Relaxed structures from a DFT study of interstitial H near the interface of orthorhombic Hf0.5Zr0.5O2(100) on amorphous SiO2

They can include metastable forms and reference structures, such as a clean host or a free molecule. Learned potentials proposed many of the starting structures, and made any amorphous part.

A periodic cell (HHf25O174Si37Zr25, net moment 1 μB), relaxed in HSE06:
262
Lattice="11.3069 0 0 0.0483 11.343 0 0 0 25.8547" pbc="T T T"
O 9.685 7.982 0.063
O 11.22 10.26 0.067
O 6.795 0.985 0.198
O 9.334 1.869 0.244
O 2.86 6.01 0.18
O 4.931 7.681 0.197
O 0.322 6.765 0.337
O 7.272 8.799 0.252
O 2.472 10.94 0.376
O 4.888 4.108 0.653
Zr 9.109 4.099 0.902
Hf 1.045 4.945 0.925
Zr 2.43 1.85 0.958
Hf 3.564 9.325 1.075
Zr 11.293 8.59 1.216
Zr 4.631 5.937 1.27
Zr 6.872 10.591 1.34
Hf 10.486 0.616 1.436
Hf 5.969 2.661 1.355
Hf 8.226 7.348 1.47
O 4.242 1.541 1.774
O 10.925 3.637 1.787
O 8.839 10.775 1.76
O 6.58 6.177 1.85
O 1.869 8.444 1.892
O 7.686 3.323 2.424
O 5.282 10.092 2.414
O 0.955 1.095 2.466
O 2.018 3.441 2.451
O 9.039 5.527 2.479
O 4.174 7.911 2.638
O 9.919 7.939 2.605
O 11.05 10.237 2.7
O 6.483 1.009 2.773
O 3.392 5.572 2.766
O 0.762 6.117 2.946
O 7.464 8.863 2.885
O 3.003 10.711 3.04
O 9.802 1.63 3.112
O 5.309 3.731 3.228
Zr 4.572 0.49 3.614
Zr 0.235 2.847 3.613
Zr 7.206 5.232 3.64
Zr 2.436 7.329 3.617
Zr 9.285 9.723 3.728
Hf 7.972 1.825 4.035
H 5.727 3.331 4.005
Hf 10.316 6.315 4.016
Hf 5.665 8.58 3.976
Hf 1.255 10.887 3.999
Hf 3.323 4.068 4.087
O 3.463 1.962 4.478
O 10.348 4.235 4.514
O 5.833 6.546 4.505
O 1.264 8.784 4.511
O 8.133 11.134 4.556
O 0.508 1.288 5.036
O 5.078 10.343 5.034
O 7.29 3.583 5.079
O 9.575 8.119 5.068
O 2.721 5.828 5.161
O 1.653 3.549 5.264
O 8.554 5.823 5.255
O 3.95 8.083 5.255
O 10.737 10.383 5.282
O 6.192 1.318 5.35
O 4.655 4.242 5.737
O 0.179 6.537 5.723
O 6.992 8.839 5.651
O 2.476 11.085 5.731
O 9.182 2.039 5.763
Zr 2.308 1.787 6.305
Zr 9.119 4.08 6.319
Zr 4.587 6.339 6.274
Zr 0.082 8.63 6.275
Zr 6.858 10.905 6.286
Hf 10.367 0.635 6.621
Hf 8.134 7.439 6.593
Hf 3.658 9.678 6.618
Hf 5.868 2.89 6.709
Hf 1.358 5.154 6.69
O 6.435 6.241 7.115
O 1.929 8.572 7.144
O 4.133 1.759 7.209
O 10.944 4.003 7.192
O 8.675 10.856 7.191
O 0.823 1.138 7.605
O 9.898 7.968 7.649
O 7.639 3.45 7.746
O 3.153 5.671 7.714
O 5.413 10.252 7.654
O 11.034 10.227 7.835
O 8.773 5.709 7.859
O 4.282 7.994 7.865
O 6.522 1.181 7.995
O 1.983 3.406 7.954
O 7.525 8.586 8.318
O 9.777 1.775 8.428
O 5.253 3.98 8.438
O 0.761 6.295 8.352
O 3.074 10.834 8.376
Zr 6.948 5.241 8.925
Zr 2.514 7.449 8.886
Zr 9.226 9.751 8.89
Zr 4.743 0.651 8.971
Zr 0.178 2.895 8.964
Hf 10.211 6.436 9.191
Hf 1.225 10.831 9.154
Hf 5.712 8.722 9.289
Hf 7.939 1.944 9.368
Hf 3.423 4.058 9.357
O 5.712 6.633 9.691
O 1.221 8.783 9.663
O 10.322 4.374 9.839
O 3.545 1.985 10.005
O 8.313 11.297 9.985
O 0.648 1.229 10.109
O 9.607 8.175 10.236
O 5.177 10.484 10.249
O 2.733 5.848 10.266
O 7.31 3.727 10.426
O 8.421 5.992 10.412
O 10.723 10.394 10.371
O 3.899 8.22 10.546
O 6.204 1.473 10.641
O 1.612 3.56 10.635
O 7.034 8.981 10.939
O 11.318 6.575 11.021
O 9.17 2.234 11.15
O 4.667 4.332 11.055
O 2.277 10.864 11.124
Zr 2.181 1.568 11.518
Zr 9.047 4.3 11.506
Zr 4.46 6.427 11.451
Zr 0.133 8.683 11.451
Hf 9.986 0.428 11.672
Zr 6.744 10.986 11.689
Hf 8.238 7.582 11.839
Hf 1.235 5.285 11.859
Hf 5.908 3.07 12.114
O 6.387 6.41 12.158
O 1.822 8.263 12.294
Hf 3.353 9.524 12.32
O 10.866 4.011 12.526
O 0.273 1.503 12.605
O 8.456 11.149 12.602
O 3.008 5.841 12.837
O 9.893 8.208 12.886
O 3.463 1.013 12.974
O 8.78 5.832 12.999
O 10.962 10.352 12.951
O 6.08 1.293 13.14
O 5.166 10.42 13.086
O 7.45 3.841 13.235
O 4.62 7.772 13.179
O 1.894 3.298 13.271
Si 0.284 2.887 13.415
O 7.291 8.321 13.527
O 4.53 3.439 13.576
Si 6.11 7.273 13.569
Si 4.788 0.532 13.785
O 0.804 5.872 13.777
Si 10.333 9.3 14.026
Si 7.809 5.186 14.15
O 2.709 9.879 14.184
Si 2.278 6.145 14.326
Si 3.163 3.53 14.384
O 6.487 6.059 14.615
O 0.306 8.745 14.823
O 11.052 2.688 14.873
O 9.202 9.605 15.14
O 2.893 4.908 15.174
O 2.531 7.462 15.2
Si 1.874 8.948 15.186
O 4.755 0.69 15.41
O 2.855 2.372 15.476
O 8.679 5.006 15.495
O 0.35 0.299 15.999
Si 11.055 1.775 16.203
Si 4.091 1.844 16.367
O 5.042 3.163 16.544
O 9.515 7.359 16.467
O 9.497 1.596 16.581
Si 9.212 8.947 16.636
Si 9.394 5.775 16.74
O 1.783 9.561 16.703
O 10.782 5.01 17.068
Si 0.545 10.496 17.158
O 0.525 2.636 17.328
O 7.475 3.068 17.324
O 7.788 9.143 17.437
O 10.45 9.684 17.398
Si 8.681 2.162 17.848
Si 6.021 3.581 17.759
O 3.658 1.402 17.87
Si 11.056 3.807 18.133
O 8.611 5.574 18.123
O 6.08 5.153 18.165
O 0.851 11.319 18.521
O 8.078 0.916 18.662
O 9.708 3.084 18.704
Si 7.066 8.91 18.9
O 5.542 2.74 19.05
Si 7.319 5.807 19.022
O 5.451 9.045 19.179
Si 4.232 1.845 19.337
O 7.299 7.378 19.312
O 0.617 4.321 19.364
O 1.246 6.886 19.697
O 7.767 9.958 19.911
Si 8.432 0.058 19.977
Si 0.296 10.932 19.988
O 4.68 0.528 20.128
O 0.534 9.357 20.078
O 10.05 11.228 20.107
O 3.276 2.658 20.379
O 7.448 5.06 20.441
Si 1.13 5.426 20.389
O 3.065 8.706 20.39
Si 1.531 8.22 20.571
Si 4.668 8.78 20.598
O 2.603 5.084 20.918
O 0.965 0.413 21.159
O 7.963 0.905 21.242
O 5.057 4.357 21.212
Si 3.546 3.898 21.421
O 5.162 7.437 21.358
Si 4.667 0.153 21.706
Si 6.556 4.612 21.709
O 0.168 5.525 21.692
O 5.033 9.927 21.684
O 1.069 7.938 22.1
O 7.188 3.251 22.283
O 3.248 0.418 22.369
Si 7.218 1.653 22.425
O 5.732 1.036 22.534
Si 1.677 0.633 22.573
O 6.468 5.766 22.844
Si 0.442 6.634 22.849
Si 5.444 7.024 22.9
O 3.344 3.658 23.015
O 1.38 2.108 23.167
O 4.078 6.683 23.679
O 10.395 6.804 23.704
O 6.16 8.229 23.734
O 1.235 10.901 23.691
O 8.071 1.361 23.772
O 1.603 6.225 23.878
Si 2.494 2.839 24.129
Si 2.81 6.96 24.685
O 3.324 1.758 24.976
O 2.645 8.484 25.18
Si 5.899 8.693 25.242
Si 7.941 1.843 25.28
Si 10.165 6.456 25.288
Si 1.158 11.09 25.277
O 1.863 3.583 25.477
O 10.665 4.799 25.504
O 7.409 3.335 25.639
O 5.242 10.111 25.658
O 0.618 1.218 25.789
O 8.621 5.896 25.799

A periodic cell (HHf25O174Si37Zr25, charge -1), relaxed in HSE06:
262
Lattice="11.3069 0 0 0.0483 11.343 0 0 0 25.8547" pbc="T T T"
O 9.746 7.955 0.04
O 2.939 5.958 0.09
O 11.232 10.198 0.07
O 6.738 1.082 0.235
O 4.976 7.625 0.218
O 7.305 8.792 0.208
O 9.322 1.884 0.307
O 0.414 6.766 0.331
O 2.474 10.882 0.377
O 4.912 4.087 0.465
Zr 2.404 1.77 0.982
Zr 9.144 4.127 0.976
Hf 1.199 4.993 1.045
Hf 3.601 9.266 1.042
Zr 4.641 5.82 1.332
Zr 11.307 8.559 1.255
Zr 6.848 10.626 1.275
Hf 10.446 0.57 1.447
Hf 8.238 7.4 1.403
Hf 5.878 2.749 1.49
O 4.261 1.512 1.73
O 8.852 10.659 1.712
O 10.946 3.746 1.889
O 6.604 6.268 1.887
O 1.902 8.473 1.884
O 5.251 10.029 2.344
O 0.894 1.077 2.462
O 2.031 3.315 2.49
O 7.645 3.331 2.494
O 2.976 5.545 2.519
O 8.883 5.607 2.609
O 9.878 7.932 2.592
O 6.675 0.701 2.75
O 4.171 7.812 2.67
O 11.054 10.212 2.723
O 7.466 8.769 2.941
O 5.198 4.417 2.967
O 0.65 6.234 2.952
O 9.755 1.627 3.101
O 3.025 10.821 3.079
H 5.557 2.382 3.441
Zr 4.694 0.603 3.608
Zr 0.217 2.828 3.634
Zr 2.4 7.328 3.612
Zr 7.045 5.167 3.66
Zr 9.268 9.721 3.724
Hf 7.879 1.821 4.039
Hf 3.397 4.075 3.998
Hf 10.275 6.319 4.044
Hf 5.632 8.621 3.951
Hf 1.292 10.89 3.99
O 3.459 1.998 4.511
O 10.34 4.263 4.548
O 5.883 6.604 4.537
O 1.268 8.799 4.513
O 8.193 11.121 4.636
O 0.505 1.283 5.041
O 5.081 10.367 5.023
O 7.269 3.595 5.091
O 2.781 5.816 5.071
O 9.566 8.11 5.073
O 1.653 3.574 5.248
O 8.472 5.843 5.249
O 3.943 8.099 5.269
O 10.731 10.375 5.301
O 6.221 1.273 5.394
O 4.68 4.274 5.71
O 0.201 6.553 5.725
O 6.976 8.845 5.672
O 9.175 2.061 5.755
O 2.453 11.096 5.768
Zr 2.304 1.811 6.283
Zr 9.098 4.091 6.302
Zr 4.583 6.357 6.268
Zr 0.08 8.647 6.274
Zr 6.874 10.869 6.306
Hf 10.353 0.641 6.599
Hf 8.114 7.445 6.598
Hf 3.655 9.699 6.606
Hf 5.847 2.899 6.671
Hf 1.354 5.146 6.653
O 6.417 6.266 7.139
O 1.924 8.588 7.147
O 4.126 1.774 7.215
O 10.936 4.023 7.195
O 8.677 10.88 7.238
O 0.799 1.161 7.601
O 7.612 3.458 7.738
O 3.13 5.691 7.671
O 9.887 7.979 7.653
O 5.397 10.258 7.668
O 11.033 10.233 7.841
O 8.763 5.715 7.86
O 4.271 8.003 7.877
O 6.51 1.186 8.021
O 1.98 3.418 7.953
O 0.753 6.298 8.348
O 7.515 8.611 8.33
O 9.761 1.798 8.434
O 5.234 4 8.424
O 3.069 10.848 8.39
Zr 0.167 2.902 8.947
Zr 6.935 5.245 8.918
Zr 2.496 7.454 8.87
Zr 9.23 9.759 8.896
Zr 4.732 0.66 8.968
Hf 1.217 10.848 9.143
Hf 10.208 6.441 9.182
Hf 5.698 8.734 9.292
Hf 7.925 1.953 9.359
Hf 3.418 4.058 9.351
O 5.706 6.644 9.702
O 1.219 8.794 9.666
O 10.317 4.384 9.845
O 3.542 1.998 10.015
O 8.32 11.31 10.014
O 0.647 1.24 10.105
O 9.604 8.178 10.243
O 2.736 5.85 10.253
O 5.17 10.494 10.261
O 7.299 3.733 10.423
O 8.412 6 10.412
O 10.72 10.403 10.372
O 1.605 3.567 10.643
O 3.891 8.229 10.56
O 6.199 1.481 10.661
O 11.321 6.585 11.017
O 7.026 8.991 10.953
O 4.663 4.336 11.057
O 2.271 10.873 11.129
O 9.158 2.246 11.16
Zr 4.457 6.431 11.446
Zr 0.129 8.693 11.445
Zr 2.168 1.576 11.517
Zr 9.04 4.306 11.498
Hf 9.959 0.435 11.667
Zr 6.736 10.995 11.696
Hf 8.231 7.588 11.835
Hf 1.226 5.288 11.851
Hf 5.9 3.073 12.113
O 6.384 6.409 12.163
O 1.812 8.277 12.305
Hf 3.348 9.531 12.307
O 10.856 4.022 12.53
O 0.257 1.51 12.6
O 8.444 11.16 12.625
O 2.996 5.846 12.831
O 9.887 8.214 12.887
O 10.954 10.363 12.946
O 3.449 1.024 12.984
O 8.776 5.837 12.998
O 5.153 10.426 13.091
O 6.066 1.301 13.158
O 7.442 3.844 13.239
O 4.616 7.769 13.186
O 1.874 3.298 13.292
Si 0.263 2.889 13.415
O 7.287 8.319 13.536
O 4.516 3.447 13.579
Si 6.106 7.273 13.572
Si 4.771 0.536 13.79
O 0.794 5.879 13.776
Si 10.328 9.311 14.019
Si 7.806 5.189 14.145
O 2.709 9.889 14.184
Si 2.268 6.154 14.319
Si 3.152 3.537 14.389
O 6.486 6.06 14.621
O 0.298 8.762 14.826
O 11 2.678 14.864
O 9.199 9.621 15.137
O 2.885 4.919 15.173
O 2.519 7.469 15.199
Si 1.87 8.959 15.18
O 4.736 0.684 15.42
O 2.854 2.387 15.495
O 8.683 5.008 15.489
O 0.34 0.306 15.989
Si 11.038 1.777 16.201
Si 4.089 1.845 16.377
O 5.062 3.148 16.542
O 9.511 7.37 16.459
O 9.494 1.581 16.634
Si 9.213 8.959 16.628
Si 9.397 5.784 16.727
O 1.781 9.575 16.7
O 10.792 5.031 17.061
Si 0.541 10.508 17.154
O 0.528 2.652 17.3
O 7.487 3.067 17.367
O 7.79 9.162 17.429
O 10.449 9.692 17.396
Si 6.023 3.583 17.764
O 3.659 1.415 17.886
Si 8.698 2.175 17.902
Si 11.082 3.828 18.119
O 6.075 5.164 18.135
O 8.613 5.577 18.106
O 0.79 0.008 18.509
O 9.741 3.115 18.72
O 8.101 0.957 18.76
Si 7.078 8.919 18.893
Si 7.314 5.811 18.996
O 5.528 2.768 19.063
O 5.466 9.07 19.178
O 0.676 4.332 19.33
O 7.303 7.381 19.285
Si 4.23 1.856 19.358
O 1.305 6.885 19.687
O 7.794 9.946 19.912
Si 8.46 0.04 20.035
O 0.602 9.362 20.023
Si 0.328 10.934 19.986
O 4.694 0.539 20.142
O 10.078 11.193 20.136
O 3.275 2.652 20.411
O 7.434 5.041 20.4
Si 1.17 5.427 20.378
O 3.103 8.696 20.43
Si 1.562 8.22 20.569
Si 4.707 8.79 20.609
O 2.63 5.078 20.937
O 0.996 0.405 21.161
O 8.008 0.817 21.349
O 5.066 4.322 21.27
O 5.245 7.444 21.33
Si 3.547 3.883 21.471
Si 4.68 0.164 21.723
Si 6.586 4.585 21.695
O 0.18 5.527 21.657
O 5.068 9.94 21.693
O 1.033 7.95 22.077
O 7.249 3.228 22.233
O 3.257 0.413 22.379
O 5.74 1.058 22.546
Si 7.242 1.641 22.473
Si 1.685 0.628 22.594
O 6.541 5.754 22.813
Si 0.459 6.621 22.832
Si 5.507 7.004 22.871
O 3.318 3.643 23.057
O 1.361 2.101 23.18
O 4.128 6.657 23.605
O 10.429 6.745 23.714
O 6.206 8.196 23.726
O 1.239 10.88 23.691
O 8.053 1.411 23.848
O 1.657 6.22 23.811
Si 2.465 2.821 24.177
Si 2.876 6.924 24.632
O 3.264 1.69 24.975
O 2.724 8.447 25.13
Si 5.912 8.64 25.235
Si 10.246 6.416 25.313
Si 1.156 11.043 25.284
Si 7.915 1.923 25.355
O 1.864 3.547 25.551
O 10.71 4.789 25.578
O 5.257 10.072 25.602
O 7.473 3.43 25.705
O 0.596 1.164 25.797
O 8.676 5.894 25.852

A periodic cell (HHf25O174Si37Zr25, charge -1), relaxed in HSE06:
262
Lattice="11.3069 0 0 0.0483 11.343 0 0 0 25.8547" pbc="T T T"
O 9.662 7.971 0.038
O 11.213 10.223 0.053
O 6.752 1.025 0.17
O 2.855 5.978 0.211
O 9.314 1.869 0.277
O 0.316 6.763 0.317
O 4.934 7.606 0.259
O 7.248 8.814 0.26
O 4.889 4.119 0.394
O 2.459 10.911 0.376
Zr 2.408 1.844 0.949
Hf 1.046 4.93 0.911
Zr 9.056 4.133 0.97
Hf 3.552 9.293 1.093
Zr 11.279 8.566 1.221
Zr 6.843 10.658 1.29
Hf 10.463 0.58 1.429
Hf 5.899 2.763 1.358
Zr 4.627 5.791 1.35
Hf 8.198 7.375 1.441
O 8.803 10.733 1.738
O 4.236 1.587 1.76
O 10.855 3.74 1.83
O 6.553 6.194 1.913
O 1.847 8.441 1.897
O 1.995 3.428 2.33
O 0.934 1.091 2.449
O 7.668 3.309 2.415
O 5.298 10.102 2.396
O 8.834 5.615 2.609
O 9.885 7.92 2.577
O 6.472 1.006 2.746
O 4.136 7.94 2.69
O 11.036 10.222 2.7
O 3.246 5.581 2.776
O 0.699 6.157 2.932
O 7.475 8.752 2.935
O 5.272 4.018 2.972
O 3.012 10.738 3.018
O 9.79 1.607 3.08
Zr 4.584 0.512 3.601
Zr 0.241 2.855 3.568
Zr 2.408 7.311 3.623
Zr 6.966 5.101 3.737
Zr 9.277 9.695 3.733
Hf 7.97 1.807 4.005
Hf 10.293 6.271 4.021
Hf 5.651 8.642 3.969
Hf 1.268 10.895 4.003
Hf 3.45 4.076 4.168
O 3.489 2.01 4.424
O 10.259 4.234 4.483
O 5.906 6.664 4.486
O 1.281 8.81 4.52
O 8.121 11.11 4.529
O 0.529 1.29 5.024
O 7.394 3.523 5.037
O 1.463 3.634 5.046
O 5.091 10.384 5.027
O 9.593 8.09 5.055
O 2.81 5.839 5.201
O 6.208 1.323 5.338
O 8.46 5.836 5.258
O 3.976 8.123 5.285
O 10.737 10.374 5.277
O 5.084 4.472 5.527
O 0.221 6.518 5.7
O 7.009 8.873 5.67
O 2.522 11.134 5.696
O 9.208 2.008 5.751
Zr 2.325 1.928 6.248
H 3.266 3.603 6.163
Zr 9.133 4.075 6.278
Zr 4.623 6.416 6.29
Zr 0.104 8.614 6.262
Zr 6.881 10.922 6.29
Hf 10.413 0.643 6.601
Hf 8.14 7.455 6.589
Hf 3.658 9.733 6.612
Hf 5.863 2.907 6.652
Hf 1.425 5.104 6.653
O 1.942 8.594 7.136
O 4.174 1.721 7.197
O 10.958 3.991 7.167
O 6.453 6.33 7.16
O 8.704 10.863 7.182
O 0.853 1.168 7.6
O 9.91 7.978 7.641
O 5.427 10.264 7.647
O 7.619 3.463 7.704
O 3.201 5.678 7.719
O 11.062 10.233 7.824
O 8.792 5.709 7.856
O 4.285 8.022 7.885
O 6.552 1.181 7.985
O 1.948 3.428 7.996
O 0.784 6.298 8.316
O 7.546 8.621 8.336
O 9.778 1.781 8.421
O 5.243 3.998 8.383
O 3.091 10.83 8.389
Zr 4.755 0.669 8.945
Zr 6.962 5.253 8.902
Zr 2.516 7.457 8.869
Zr 9.248 9.768 8.873
Zr 0.165 2.898 8.956
Hf 1.237 10.858 9.133
Hf 10.235 6.445 9.166
Hf 7.944 1.952 9.341
Hf 3.433 4.077 9.344
Hf 5.726 8.738 9.28
O 5.725 6.642 9.699
O 1.235 8.796 9.656
O 10.335 4.392 9.835
O 3.556 1.998 9.998
O 8.328 11.31 9.987
O 0.653 1.24 10.112
O 9.625 8.183 10.228
O 5.2 10.496 10.238
O 2.744 5.86 10.264
O 7.322 3.736 10.403
O 8.432 6.003 10.402
O 10.737 10.407 10.36
O 6.216 1.488 10.631
O 3.913 8.234 10.562
O 1.626 3.57 10.653
O 4.684 4.339 11.037
O 0.033 6.585 11.004
O 7.041 8.989 10.955
O 9.184 2.248 11.138
O 2.289 10.876 11.121
Zr 4.477 6.44 11.442
Zr 0.144 8.695 11.432
Zr 2.191 1.584 11.505
Zr 9.059 4.31 11.487
Hf 9.991 0.441 11.658
Zr 6.757 10.997 11.673
Hf 1.247 5.293 11.848
Hf 8.25 7.588 11.825
Hf 5.919 3.077 12.092
O 6.405 6.406 12.158
O 1.826 8.277 12.297
Hf 3.361 9.533 12.297
O 10.872 4.022 12.526
O 0.278 1.51 12.604
O 8.466 11.167 12.601
O 3.02 5.844 12.829
O 9.907 8.21 12.877
O 10.967 10.361 12.943
O 3.469 1.028 12.973
O 8.796 5.835 12.992
O 6.087 1.303 13.129
O 5.172 10.428 13.072
O 7.461 3.842 13.223
O 4.638 7.768 13.184
O 1.898 3.303 13.279
Si 0.288 2.894 13.41
O 7.312 8.313 13.533
O 4.54 3.448 13.565
Si 6.128 7.27 13.567
Si 4.795 0.538 13.768
O 0.816 5.876 13.775
Si 10.344 9.304 14.012
Si 7.824 5.185 14.135
O 2.727 9.886 14.178
Si 2.292 6.149 14.316
Si 3.175 3.535 14.376
O 6.505 6.054 14.616
O 0.315 8.757 14.819
O 11.052 2.687 14.87
O 9.212 9.601 15.134
O 2.909 4.913 15.169
O 2.541 7.464 15.194
Si 1.888 8.952 15.169
O 4.769 0.69 15.398
O 2.871 2.38 15.476
O 8.695 4.997 15.483
O 0.359 0.296 15.992
Si 11.064 1.77 16.195
Si 4.107 1.839 16.356
O 5.06 3.156 16.541
O 9.525 7.351 16.463
O 9.509 1.581 16.59
Si 9.222 8.94 16.626
Si 9.404 5.766 16.728
O 1.797 9.558 16.693
O 10.794 5.004 17.066
Si 0.555 10.487 17.146
O 0.535 2.629 17.322
O 7.492 3.059 17.327
O 7.798 9.133 17.435
O 10.459 9.677 17.391
Si 6.036 3.57 17.757
O 3.679 1.388 17.859
Si 8.696 2.153 17.856
Si 11.07 3.801 18.129
O 8.62 5.562 18.111
O 6.091 5.142 18.165
O 0.86 11.306 18.513
O 8.092 0.916 18.682
O 9.723 3.079 18.706
Si 7.077 8.895 18.899
O 5.56 2.723 19.045
Si 7.333 5.795 19.018
O 5.462 9.018 19.19
Si 4.249 1.827 19.329
O 7.319 7.365 19.31
O 0.631 4.311 19.361
O 1.259 6.869 19.7
O 7.776 9.946 19.907
Si 8.447 0.042 19.987
Si 0.312 10.908 19.979
O 4.696 0.512 20.125
O 0.553 9.333 20.064
O 10.065 11.2 20.102
O 3.289 2.641 20.362
O 7.461 5.047 20.435
Si 1.148 5.41 20.391
O 3.08 8.685 20.408
Si 1.544 8.201 20.579
Si 4.684 8.757 20.614
O 2.628 5.069 20.897
O 0.983 0.379 21.149
O 5.072 4.332 21.207
O 7.99 0.868 21.269
Si 3.558 3.877 21.411
O 5.175 7.417 21.379
Si 4.681 0.139 21.706
Si 6.571 4.592 21.703
O 0.195 5.501 21.699
O 5.056 9.914 21.686
O 1.068 7.919 22.103
O 7.211 3.229 22.258
O 3.257 0.396 22.359
Si 7.236 1.636 22.437
O 5.746 1.025 22.53
Si 1.685 0.608 22.57
O 6.485 5.739 22.841
Si 0.454 6.612 22.862
Si 5.447 6.986 22.924
O 3.338 3.632 22.996
O 1.371 2.089 23.131
O 4.082 6.628 23.689
O 10.394 6.778 23.697
O 1.24 10.882 23.688
O 8.08 1.376 23.791
O 6.148 8.184 23.773
O 1.614 6.208 23.89
Si 2.474 2.822 24.11
Si 2.831 6.917 24.717
O 3.287 1.73 24.952
O 2.673 8.448 25.185
Si 7.933 1.876 25.298
Si 10.159 6.44 25.288
Si 5.859 8.636 25.284
Si 1.151 11.066 25.278
O 1.819 3.572 25.43
O 10.629 4.792 25.509
O 7.428 3.375 25.638
O 5.198 10.065 25.652
O 0.591 1.191 25.779
O 8.603 5.899 25.836
